Relaxed structures: F-43m ZnTe(110) on I4mm Pb2ZrTiO6(110) [perovskite (100)]

4 cells of ZnTe(110) on 3 of Pb2ZrTiO6(110), with [1-10] along [001]; the film is strained by −0.9% and −3.7% in the plane and +1.6% along its normal. The learned potential PET-MAD placed the film on the substrate, for up to three pairs of terminations. DFT then relaxed up to 6 Å on each side of the interface, with the rest of the substrate held and the rest of the film rigid, and the same atoms of each slab alone.

The interface (90 O, 30 Pb, 36 Te, 15 Ti, 36 Zn and 15 Zr atoms), relaxed in r2SCAN+rVV10:
222
Lattice="-5.9489 5.7694 0 -5.4184 -11.5387 0 0 0 51.84" pbc="T T F"
O -6.389 -9.978 6.665
Pb -10.073 -4.345 6.694
Pb -4.301 -4.345 6.694
O -6.566 -4.209 6.665
Pb -4.477 1.424 6.694
O -6.742 1.561 6.665
O -3.704 -7.84 6.794
Pb -7.091 -7.68 6.764
O -3.881 -2.071 6.794
Pb -7.268 -1.911 6.764
Pb -1.496 -1.911 6.764
O -4.058 3.699 6.794
Ti -3.946 -7.449 8.616
O -5.447 -6.382 8.555
O -8.375 -6.007 8.583
Ti -4.122 -1.68 8.616
O -5.624 -0.612 8.555
O -8.552 -0.238 8.583
O -2.78 -0.238 8.583
Ti -4.299 4.09 8.616
O -5.801 5.157 8.555
O -7.757 -8.681 8.714
Zr -6.871 -4.641 8.659
O -7.933 -2.911 8.714
O -2.161 -2.911 8.714
Zr -7.048 1.129 8.659
Zr -1.276 1.129 8.659
O -4.791 -9.277 8.759
O -4.968 -3.508 8.759
O -5.144 2.261 8.759
O -9.445 -7.623 10.627
O -3.673 -7.623 10.627
O -3.85 -1.854 10.627
O -6.472 -10.427 10.748
Pb -7.005 -7.446 10.72
O -6.648 -4.658 10.748
Pb -7.182 -1.677 10.72
Pb -1.41 -1.677 10.72
O -6.825 1.111 10.748
Pb -9.935 -4.439 10.773
Pb -4.163 -4.439 10.773
Pb -4.34 1.33 10.773
O -5.142 -9.09 12.705
Zr -3.911 -7.403 12.705
O -8.035 -6.121 12.705
O -5.313 -6.043 12.705
Ti -6.873 -4.53 12.705
O -8.189 -3.254 12.705
O -5.319 -3.32 12.705
O -2.417 -3.254 12.705
Zr -4.088 -1.634 12.705
O -8.211 -0.351 12.705
O -2.439 -0.351 12.705
O -5.49 -0.274 12.705
Ti -7.05 1.239 12.705
Ti -1.278 1.239 12.705
O -5.496 2.449 12.705
O -2.594 2.515 12.705
Zr -4.264 4.136 12.705
O -5.667 5.496 12.705
Pb -6.945 -7.26 14.715
O -6.677 -4.721 14.656
Pb -9.919 -4.375 14.715
Pb -4.147 -4.375 14.715
Pb -7.122 -1.49 14.715
Pb -1.349 -1.49 14.715
O -6.854 1.049 14.656
O -1.081 1.049 14.656
Pb -4.324 1.395 14.715
O -3.702 -7.605 14.774
O -3.879 -1.836 14.774
O -4.056 3.934 14.774
O -5.06 -9.005 16.724
Ti -3.898 -7.415 16.724
O -8.117 -6.205 16.724
O -5.215 -6.139 16.724
Zr -6.885 -4.518 16.724
O -8.288 -3.158 16.724
O -5.237 -3.236 16.724
O -2.515 -3.158 16.724
Ti -4.075 -1.646 16.724
O -8.293 -0.436 16.724
O -5.391 -0.369 16.724
O -2.521 -0.436 16.724
Zr -7.062 1.251 16.724
Zr -1.29 1.251 16.724
O -5.414 2.534 16.724
O -2.692 2.611 16.724
Ti -4.252 4.124 16.724
O -5.568 5.4 16.724
O -3.702 -7.605 18.674
Pb -6.945 -7.26 18.733
Pb -9.919 -4.375 18.733
Pb -4.147 -4.375 18.733
O -3.879 -1.836 18.674
Pb -7.122 -1.49 18.733
Pb -1.349 -1.49 18.733
Pb -4.324 1.395 18.733
O -4.056 3.934 18.674
O -6.677 -4.721 18.792
O -6.854 1.049 18.792
O -1.081 1.049 18.792
O -5.373 -3.302 20.65
O -5.132 -9.083 20.725
O -7.987 -9.015 20.746
Zr -3.865 -7.38 20.711
O -8.025 -6.139 20.703
Ti -6.846 -4.492 20.73
O -8.244 -3.304 20.746
O -2.39 -3.236 20.73
Zr -4.094 -1.668 20.73
O -8.219 -0.327 20.676
Ti -7.072 1.224 20.747
Ti -1.294 1.218 20.731
O -5.487 2.462 20.742
Zr -4.266 4.125 20.726
O -5.358 -6.098 20.794
O -11.039 -6.003 20.778
O -2.431 -0.336 20.752
O -5.431 -0.238 20.755
Pb -6.776 -7.198 22.56
Pb -9.85 -4.388 22.584
O -6.786 -4.744 22.705
O -6.857 1.087 22.709
Pb -4.388 1.234 22.707
O -6.47 -10.356 22.762
O -3.763 -7.655 22.779
O -9.424 -7.47 22.846
O -3.928 -1.848 22.786
Pb -1.363 -1.67 22.875
Pb -7.078 -1.626 23.092
Pb -3.992 -4.519 23.156
O -2.571 -0.364 24.449
O -5.424 2.593 24.486
Ti -9.583 -7.457 24.646
Ti -3.981 -7.506 24.637
O -5.204 -6.137 24.61
Ti -4.084 -1.65 24.622
O -8.36 -0.336 24.649
Zr -6.661 -10.33 24.71
Zr -6.944 -4.595 24.73
O -5.262 -3.191 24.722
O -2.478 -3.156 24.658
O -8.236 -3.117 24.669
O -5.412 -0.391 24.67
O -5.117 -8.97 24.776
O -8.221 -6.191 24.838
Zr -6.993 1.234 24.756
O -5.651 5.29 25.216
O -2.756 2.536 25.29
Zn -6.279 4.726 26.997
Zn -3.334 1.92 27.067
Te -2.885 -0.646 27.383
Te -5.869 2.215 27.5
Te -3.783 -7.572 27.567
Te -6.753 -4.701 27.716
Zn -4.332 -5.211 28.24
Zn -7.348 -2.295 28.222
Te -7.568 -8.478 29.414
Te -10.565 -5.585 29.396
Zn -4.987 -8.784 29.605
Zn -8.014 -5.935 29.689
Zn -3.507 -1.292 29.794
Zn -6.546 1.526 29.886
Te -3.153 -3.873 30.001
Te -6.097 -1.023 29.989
Te -3.938 -7.698 31.826
Zn -2.952 2.233 31.797
Zn -5.933 5.133 31.789
Te -6.918 -4.814 31.852
Zn -4.335 -5.127 31.979
Zn -7.303 -2.241 31.975
Te -2.554 -0.323 31.982
Te -5.521 2.573 31.994
Zn -4.872 -8.659 34.086
Te -7.448 -8.341 34.087
Zn -7.847 -5.775 34.086
Te -10.422 -5.456 34.087
Te -3.252 -4.013 34.087
Zn -3.65 -1.448 34.086
Te -6.226 -1.129 34.087
Zn -6.625 1.437 34.086
Te -3.862 -7.619 36.272
Zn -4.261 -5.054 36.271
Te -6.837 -4.735 36.272
Zn -7.236 -2.169 36.271
Te -2.641 -0.408 36.272
Zn -3.039 2.158 36.271
Te -5.615 2.477 36.272
Zn -6.014 5.043 36.271
Zn -4.872 -8.659 38.456
Te -7.448 -8.341 38.456
Zn -7.847 -5.775 38.456
Te -10.422 -5.456 38.456
Te -3.252 -4.013 38.456
Zn -3.65 -1.448 38.456
Te -6.226 -1.129 38.456
Zn -6.625 1.437 38.456
Zn -4.271 -5.061 40.606
Zn -7.245 -2.176 40.606
Zn -3.049 2.151 40.606
Zn -6.023 5.035 40.606
Te -3.879 -7.633 40.66
Te -6.854 -4.749 40.66
Te -2.657 -0.422 40.66
Te -5.632 2.463 40.66
Te -7.444 -8.33 42.779
Te -10.419 -5.445 42.779
Te -3.248 -4.003 42.779
Te -6.223 -1.118 42.779
Zn -4.854 -8.635 42.919
Zn -7.829 -5.75 42.919
Zn -3.632 -1.423 42.919
Zn -6.606 1.461 42.919
Zn -4.599 -5.392 44.457
Zn -7.573 -2.507 44.457
Zn -3.377 1.82 44.457
Zn -6.351 4.704 44.457
Te -3.991 -7.743 45.222
Te -6.965 -4.858 45.222
Te -2.769 -0.531 45.222
Te -5.743 2.354 45.222

The strained slab of F-43m ZnTe(110) alone (36 Te and 36 Zn atoms), relaxed in r2SCAN+rVV10:
72
Lattice="-5.9489 5.7694 0 -5.4184 -11.5387 0 0 0 32" pbc="T T F"
Te -3.986 -7.742 7.049
Te -6.959 -4.857 7.05
Te -2.763 -0.529 7.047
Te -5.738 2.353 7.048
Zn -4.593 -5.392 7.82
Zn -7.568 -2.507 7.82
Zn -3.371 1.82 7.819
Zn -6.347 4.704 7.82
Zn -4.848 -8.635 9.353
Zn -7.824 -5.75 9.354
Zn -3.627 -1.422 9.353
Zn -6.601 1.461 9.354
Te -7.439 -8.33 9.498
Te -10.415 -5.446 9.498
Te -3.243 -4.002 9.498
Te -6.218 -1.118 9.497
Te -3.873 -7.629 11.609
Te -6.849 -4.745 11.611
Te -2.651 -0.419 11.611
Te -5.626 2.466 11.61
Zn -4.266 -5.058 11.668
Zn -7.24 -2.174 11.668
Zn -3.043 2.152 11.668
Zn -6.018 5.037 11.668
Zn -4.863 -8.654 13.817
Te -7.439 -8.335 13.817
Zn -7.837 -5.769 13.817
Te -10.413 -5.45 13.817
Te -3.242 -4.008 13.817
Zn -3.641 -1.442 13.817
Te -6.217 -1.123 13.817
Zn -6.615 1.442 13.817
Te -3.853 -7.614 16.002
Zn -4.252 -5.048 16.002
Te -6.828 -4.729 16.002
Zn -7.226 -2.163 16.002
Te -2.631 -0.402 16.002
Zn -3.03 2.164 16.002
Te -5.606 2.483 16.002
Zn -6.004 5.048 16.002
Zn -4.863 -8.654 18.187
Te -7.439 -8.335 18.187
Zn -7.837 -5.769 18.187
Te -10.413 -5.45 18.187
Te -3.242 -4.008 18.187
Zn -3.641 -1.442 18.187
Te -6.217 -1.123 18.187
Zn -6.615 1.442 18.187
Zn -4.261 -5.055 20.337
Zn -7.236 -2.171 20.337
Zn -3.039 2.156 20.337
Zn -6.014 5.041 20.337
Te -3.87 -7.628 20.391
Te -6.845 -4.743 20.391
Te -2.648 -0.416 20.391
Te -5.622 2.468 20.391
Te -7.435 -8.324 22.509
Te -10.41 -5.44 22.509
Te -3.239 -3.997 22.509
Te -6.213 -1.112 22.509
Zn -4.845 -8.629 22.65
Zn -7.819 -5.745 22.65
Zn -3.623 -1.418 22.65
Zn -6.597 1.467 22.65
Zn -4.589 -5.387 24.188
Zn -7.564 -2.502 24.188
Zn -3.367 1.825 24.188
Zn -6.342 4.71 24.188
Te -3.981 -7.737 24.953
Te -6.956 -4.852 24.953
Te -2.759 -0.525 24.953
Te -5.734 2.359 24.953

The interface (90 O, 30 Pb, 36 Te, 15 Ti, 36 Zn and 15 Zr atoms), relaxed in r2SCAN+rVV10:
222
Lattice="-5.9489 5.7694 0 -5.4184 -11.5387 0 0 0 51.84" pbc="T T F"
O -5.202 -9.055 6.5
O -8.077 -6.06 6.508
O -5.379 -3.286 6.5
O -8.254 -0.291 6.508
O -2.482 -0.29 6.508
O -5.556 2.483 6.5
O -8.013 -9.02 6.587
Zr -3.904 -7.408 6.584
O -5.321 -6.048 6.565
O -8.19 -3.251 6.587
O -2.417 -3.251 6.587
Zr -4.081 -1.638 6.584
O -5.498 -0.279 6.565
Zr -4.258 4.131 6.584
O -5.675 5.491 6.565
Ti -6.691 -10.298 6.684
Ti -6.867 -4.528 6.684
Ti -7.044 1.241 6.684
Pb -6.886 -7.31 8.352
Pb -9.849 -4.41 8.377
Pb -4.077 -4.41 8.377
Pb -7.062 -1.541 8.352
Pb -1.29 -1.541 8.352
Pb -4.253 1.359 8.377
O -3.747 -7.574 8.531
O -6.707 -4.691 8.479
O -3.924 -1.805 8.531
O -6.884 1.079 8.479
O -1.112 1.079 8.479
O -4.101 3.965 8.531
O -5.064 -8.998 10.549
O -8.111 -6.219 10.545
O -10.97 -6.143 10.535
O -5.198 -6.143 10.535
O -8.292 -3.179 10.512
O -5.241 -3.229 10.549
O -2.52 -3.179 10.512
O -8.288 -0.45 10.545
O -5.375 -0.373 10.535
O -2.516 -0.45 10.545
O -5.418 2.541 10.549
O -2.696 2.59 10.512
Ti -3.903 -7.412 10.552
Zr -6.884 -4.524 10.56
Ti -4.08 -1.643 10.552
Zr -7.061 1.246 10.56
Zr -1.289 1.246 10.56
Ti -4.257 4.126 10.552
O -3.702 -7.605 12.477
Pb -6.945 -7.26 12.536
Pb -9.919 -4.375 12.536
Pb -4.147 -4.375 12.536
O -3.879 -1.836 12.477
Pb -7.122 -1.49 12.536
Pb -1.349 -1.49 12.536
Pb -4.324 1.395 12.536
O -4.056 3.934 12.477
O -6.677 -4.721 12.594
O -6.854 1.049 12.594
O -1.081 1.049 12.594
O -5.142 -9.09 14.545
Zr -3.911 -7.403 14.545
O -8.035 -6.121 14.545
O -5.313 -6.043 14.545
Ti -6.873 -4.53 14.545
O -8.189 -3.254 14.545
O -5.319 -3.32 14.545
O -2.417 -3.254 14.545
Zr -4.088 -1.634 14.545
O -8.211 -0.351 14.545
O -2.439 -0.351 14.545
O -5.49 -0.274 14.545
Ti -7.05 1.239 14.545
Ti -1.278 1.239 14.545
O -5.496 2.449 14.545
O -2.594 2.515 14.545
Zr -4.264 4.136 14.545
O -5.667 5.496 14.545
O -6.677 -4.721 16.495
O -6.854 1.049 16.495
O -1.081 1.049 16.495
O -3.702 -7.605 16.613
Pb -6.945 -7.26 16.554
Pb -9.919 -4.375 16.554
Pb -4.147 -4.375 16.554
O -3.879 -1.836 16.613
Pb -7.122 -1.49 16.554
Pb -1.349 -1.49 16.554
Pb -4.324 1.395 16.554
O -4.056 3.934 16.613
O -5.06 -9.005 18.563
Ti -3.898 -7.415 18.563
O -8.117 -6.205 18.563
O -5.215 -6.139 18.563
Zr -6.885 -4.518 18.563
O -8.288 -3.158 18.563
O -5.237 -3.236 18.563
O -2.515 -3.158 18.563
Ti -4.075 -1.646 18.563
O -8.293 -0.436 18.563
O -5.391 -0.369 18.563
O -2.521 -0.436 18.563
Zr -7.062 1.251 18.563
Zr -1.29 1.251 18.563
O -5.414 2.534 18.563
O -2.692 2.611 18.563
Ti -4.252 4.124 18.563
O -5.568 5.4 18.563
O -9.461 -7.553 20.55
O -3.751 -7.616 20.508
Pb -4.167 -4.435 20.511
O -3.837 -1.772 20.495
Pb -1.407 -1.62 20.502
Pb -4.355 1.374 20.537
Pb -6.992 -7.284 20.551
O -6.653 -4.816 20.61
Pb -9.885 -4.344 20.551
Pb -7.159 -1.533 20.565
O -6.77 1.069 20.597
O -6.523 -10.447 20.689
O -5.207 -3.429 22.377
O -8.068 -3.111 22.373
O -2.281 -3.091 22.383
O -8.381 -0.199 22.468
O -5.358 2.386 22.497
O -4.991 -9.229 22.601
Zr -3.917 -7.431 22.616
Ti -6.923 -4.527 22.595
Zr -4.12 -1.694 22.578
Ti -7.123 1.186 22.567
Ti -1.29 1.168 22.575
Zr -4.312 4.155 22.64
O -7.799 -8.811 22.667
O -8.193 -5.959 22.682
O -5.593 -0.352 22.664
O -2.602 -0.159 22.698
O -5.478 -6.205 22.801
O -5.804 5.438 22.779
O -6.65 -4.201 24.441
Pb -4.576 1.153 24.373
O -6.897 1.406 24.421
Pb -6.979 -7.573 24.469
Pb -4.357 -4.475 24.527
O -3.819 -2.165 24.545
Pb -1.502 -2.032 24.514
Pb -10.039 -4.395 24.573
O -9.474 -2.115 24.558
Pb -7.209 -1.94 24.695
O -4.012 3.833 24.714
O -6.417 -10.012 24.75
Zn -1.545 0.967 26.47
Zn -4.48 3.77 26.556
Te -4.838 -5.538 27.621
Te -0.671 -1.156 27.59
Te -3.719 1.589 27.602
Te -7.793 -2.656 27.71
Zn -5.386 -3.167 28.349
Zn -8.395 -0.258 28.323
Te -5.464 -9.115 29.646
Te -8.429 -6.254 29.639
Zn -5.894 -6.592 29.931
Zn -8.9 -3.753 29.988
Zn -1.464 -2.048 29.962
Te -4.051 -1.761 29.989
Zn -4.459 0.807 29.997
Te -7.042 1.143 29.965
Zn -6.269 -9.963 31.956
Zn -9.239 -7.085 31.956
Te -4.756 -5.434 32.021
Te -7.727 -2.541 32.025
Zn -5.154 -2.876 32.117
Zn -8.131 0.025 32.106
Te -3.448 1.867 32.114
Te -6.418 4.757 32.105
Te -5.329 -8.999 34.239
Zn -5.728 -6.434 34.238
Te -8.304 -6.115 34.239
Zn -8.703 -3.549 34.238
Zn -1.532 -2.107 34.238
Te -4.107 -1.788 34.239
Zn -4.506 0.778 34.238
Te -7.082 1.097 34.239
Zn -6.339 -10.04 36.423
Zn -9.314 -7.155 36.423
Te -4.718 -5.394 36.423
Zn -5.117 -2.828 36.423
Te -7.693 -2.509 36.423
Te -0.522 -1.067 36.423
Zn -8.091 0.057 36.423
Te -3.496 1.818 36.423
Te -5.329 -8.999 38.608
Zn -5.728 -6.434 38.608
Te -8.304 -6.115 38.608
Zn -8.703 -3.549 38.608
Zn -1.532 -2.107 38.608
Te -4.107 -1.788 38.608
Zn -4.506 0.778 38.608
Te -7.082 1.097 38.608
Zn -6.349 -10.047 40.758
Zn -9.323 -7.162 40.758
Te -4.735 -5.408 40.812
Zn -5.127 -2.835 40.758
Te -7.71 -2.523 40.812
Te -0.539 -1.081 40.812
Zn -8.101 0.05 40.758
Te -3.513 1.804 40.812
Te -5.326 -8.989 42.93
Te -8.3 -6.104 42.93
Te -4.104 -1.777 42.93
Te -7.078 1.108 42.93
Zn -5.71 -6.409 43.071
Zn -8.684 -3.524 43.071
Zn -1.514 -2.082 43.071
Zn -4.488 0.803 43.071
Zn -5.454 -3.167 44.609
Zn -8.429 -0.282 44.609
Zn -1.258 1.161 44.609
Zn -4.232 4.045 44.609
Te -4.846 -5.517 45.374
Te -7.821 -2.632 45.374
Te -0.65 -1.19 45.374
Te -3.624 1.695 45.374
